Relaxed structures: F-43m GaN(110) on Pa-3 RuTe2(110)

4 cells of GaN(110) on 1 of RuTe2(110), with [1-10] along [001]; the film is strained by +0.9% and +0.9% in the plane and −0.3% along its normal. The learned potential PET-MAD placed the film on the substrate, for up to three pairs of terminations. DFT then relaxed up to 6 Å on each side of the interface, with the rest of the substrate held and the rest of the film rigid, and the same atoms of each slab alone.

The interface (48 Ga, 48 N, 20 Ru and 40 Te atoms), relaxed in r2SCAN+rVV10:
156
Lattice="6.4169 0 0 0 9.0749 0 0 0 56" pbc="T T F"
Te 2.891 9.025 7.393
Te 5.699 1.114 8.448
Te 0.91 3.412 8.491
Ru 3.205 2.182 8.664
Ru 3.142 6.891 8.721
Te 4.08 4.56 9.532
Te 0.74 6.814 9.565
Te 2.368 1.148 10.817
Ru 0.025 4.544 10.779
Te 4.03 7.927 10.832
Ru 6.405 9.067 10.775
Te 5.598 2.277 11.875
Te 2.407 4.547 11.899
Ru 3.208 2.269 13.044
Te 5.603 5.655 13.044
Ru 3.208 6.806 13.044
Te 0.814 7.957 13.044
Te 4.022 0 14.162
Te 0.814 2.269 14.195
Ru 0 0 15.313
Te 4.022 3.386 15.313
Ru 0 4.537 15.313
Te 2.395 5.688 15.313
Te 5.603 6.806 16.431
Te 2.395 0 16.464
Te 5.603 1.118 17.582
Ru 3.208 2.269 17.582
Te 0.814 3.42 17.582
Ru 3.208 6.806 17.582
Te 4.022 4.537 18.699
Te 0.814 6.806 18.733
Ru 0 0 19.851
Te 2.395 1.151 19.851
Ru 0 4.537 19.851
Te 4.022 7.924 19.851
Te 5.603 2.269 20.968
Te 2.395 4.537 21.002
Ru 3.208 2.269 22.119
Te 5.603 5.655 22.119
Ru 3.208 6.806 22.119
Te 0.814 7.957 22.119
Te 4.022 0 23.237
Te 0.814 2.269 23.27
Ru 6.413 0.01 24.351
Te 4.02 3.406 24.399
Ru 0.003 4.552 24.388
Te 2.405 5.709 24.409
Te 5.622 6.796 25.513
Te 2.384 0.007 25.55
Te 5.565 1.15 26.525
Ru 3.188 2.351 26.696
Te 0.773 3.475 26.664
Ru 3.228 6.786 26.686
Te 0.859 6.775 27.85
Te 3.883 4.573 28.023
Ru 0.069 9.05 28.682
Te 2.33 1.052 28.791
Ru 6.404 4.562 28.897
Te 4.16 7.932 28.976
Te 5.477 2.168 29.703
Ga 0.652 8.919 31.102
N 2.302 1.015 31.172
N 2.262 5.532 31.231
N 5.512 5.55 31.156
Ga 3.882 4.63 31.285
Ga 0.683 4.542 31.377
Ga 3.884 9.055 31.42
N 5.5 1.059 31.496
Ga 2.301 2.216 32.74
Ga 2.275 6.712 32.749
Ga 5.531 6.718 32.717
N 3.891 3.347 32.786
N 3.904 7.81 32.842
N 0.695 7.857 32.755
N 0.697 3.303 32.852
Ga 5.491 2.263 32.959
N 2.304 1.053 34.34
N 5.503 1.039 34.45
Ga 0.707 4.489 34.411
Ga 3.891 4.499 34.382
N 2.294 5.615 34.392
N 5.512 5.602 34.358
Ga 0.696 9 34.35
Ga 3.902 8.993 34.416
Ga 2.301 2.196 35.944
Ga 5.513 6.739 35.95
Ga 5.509 2.209 35.992
N 0.699 3.324 35.968
N 3.903 3.332 35.952
Ga 2.295 6.745 35.967
N 0.697 7.871 35.951
N 3.903 7.855 35.977
N 2.3 1.06 37.541
N 5.509 1.06 37.541
Ga 0.697 4.471 37.541
Ga 3.905 4.471 37.541
N 2.3 5.597 37.541
N 5.509 5.597 37.541
Ga 0.697 9.008 37.541
Ga 3.905 9.008 37.541
Ga 2.301 2.202 39.126
Ga 5.51 2.202 39.126
N 0.696 3.329 39.126
N 3.905 3.329 39.126
Ga 2.301 6.74 39.126
Ga 5.51 6.74 39.126
N 0.696 7.866 39.126
N 3.905 7.866 39.126
N 2.3 1.06 40.71
N 5.509 1.06 40.71
Ga 0.697 4.471 40.71
Ga 3.905 4.471 40.71
N 2.3 5.597 40.71
N 5.509 5.597 40.71
Ga 0.697 9.008 40.71
Ga 3.905 9.008 40.71
Ga 2.301 2.202 42.295
Ga 5.51 2.202 42.295
N 0.696 3.329 42.295
N 3.905 3.329 42.295
Ga 2.301 6.74 42.295
Ga 5.51 6.74 42.295
N 0.696 7.866 42.295
N 3.905 7.866 42.295
N 2.3 1.06 43.879
N 5.509 1.06 43.879
Ga 0.697 4.471 43.879
Ga 3.905 4.471 43.879
N 2.3 5.597 43.879
N 5.509 5.597 43.879
Ga 0.697 9.008 43.879
Ga 3.905 9.008 43.879
Ga 2.302 2.21 45.438
Ga 5.51 2.21 45.438
Ga 2.302 6.747 45.438
Ga 5.51 6.747 45.438
N 0.697 3.338 45.464
N 3.905 3.338 45.464
N 0.697 7.875 45.464
N 3.905 7.875 45.464
N 2.301 1.048 47.046
N 5.51 1.048 47.046
N 2.301 5.585 47.046
N 5.51 5.585 47.046
Ga 0.698 4.486 47.086
Ga 3.906 4.486 47.086
Ga 0.698 9.023 47.086
Ga 3.906 9.023 47.086
Ga 2.304 2.422 48.397
Ga 5.513 2.422 48.397
Ga 2.304 6.96 48.397
Ga 5.513 6.96 48.397
N 0.7 3.304 48.62
N 3.908 3.304 48.62
N 0.7 7.842 48.62
N 3.908 7.842 48.62

The strained slab of F-43m GaN(110) alone (48 Ga and 48 N atoms), relaxed in r2SCAN+rVV10:
96
Lattice="6.4169 0 0 0 9.0749 0 0 0 30.72" pbc="T T F"
N 2.313 1.058 6.659
N 5.521 1.058 6.659
N 2.313 5.595 6.659
N 5.521 5.595 6.659
Ga 0.708 0.172 6.878
Ga 3.917 0.172 6.878
Ga 0.708 4.71 6.878
Ga 3.917 4.71 6.878
Ga 2.312 2.234 8.197
Ga 5.521 2.234 8.197
N 0.708 3.333 8.234
N 3.917 3.333 8.233
Ga 2.312 6.772 8.197
Ga 5.521 6.772 8.197
N 0.708 7.87 8.234
N 3.917 7.87 8.233
N 2.312 1.082 9.821
N 5.52 1.082 9.821
Ga 0.708 4.495 9.84
Ga 3.916 4.495 9.84
N 2.312 5.62 9.821
N 5.52 5.62 9.821
Ga 0.708 9.032 9.84
Ga 3.916 9.032 9.84
Ga 2.311 2.218 11.397
Ga 5.52 2.218 11.397
N 0.707 3.343 11.404
N 3.916 3.343 11.404
Ga 2.311 6.756 11.397
Ga 5.52 6.756 11.397
N 0.707 7.88 11.404
N 3.916 7.88 11.404
N 2.31 1.078 12.98
N 5.519 1.078 12.98
Ga 0.707 4.489 12.98
Ga 3.915 4.489 12.98
N 2.31 5.615 12.98
N 5.519 5.615 12.98
Ga 0.707 9.026 12.98
Ga 3.915 9.026 12.98
Ga 2.311 2.22 14.565
Ga 5.52 2.22 14.565
N 0.706 3.347 14.564
N 3.915 3.347 14.564
Ga 2.311 6.758 14.565
Ga 5.52 6.758 14.565
N 0.706 7.884 14.564
N 3.915 7.884 14.564
N 2.31 1.078 16.149
N 5.519 1.078 16.149
Ga 0.707 4.489 16.149
Ga 3.915 4.489 16.149
N 2.31 5.615 16.149
N 5.519 5.615 16.149
Ga 0.707 9.026 16.149
Ga 3.915 9.026 16.149
Ga 2.311 2.22 17.734
Ga 5.52 2.22 17.734
N 0.706 3.347 17.733
N 3.915 3.347 17.733
Ga 2.311 6.758 17.734
Ga 5.52 6.758 17.734
N 0.706 7.884 17.733
N 3.915 7.884 17.733
N 2.31 1.078 19.318
N 5.519 1.078 19.318
Ga 0.707 4.489 19.318
Ga 3.915 4.489 19.318
N 2.31 5.615 19.318
N 5.519 5.615 19.318
Ga 0.707 9.026 19.318
Ga 3.915 9.026 19.318
Ga 2.312 2.228 20.877
Ga 5.52 2.228 20.877
N 0.707 3.356 20.902
N 3.915 3.356 20.902
Ga 2.312 6.766 20.877
Ga 5.52 6.766 20.877
N 0.707 7.893 20.902
N 3.915 7.893 20.902
N 2.311 1.066 22.485
N 5.519 1.066 22.485
Ga 0.708 4.504 22.525
Ga 3.916 4.504 22.525
N 2.311 5.604 22.485
N 5.519 5.604 22.485
Ga 0.708 9.041 22.525
Ga 3.916 9.041 22.525
Ga 2.314 2.44 23.836
Ga 5.523 2.44 23.836
Ga 2.314 6.978 23.836
Ga 5.523 6.978 23.836
N 0.71 3.322 24.059
N 3.918 3.322 24.059
N 0.71 7.86 24.059
N 3.918 7.86 24.059
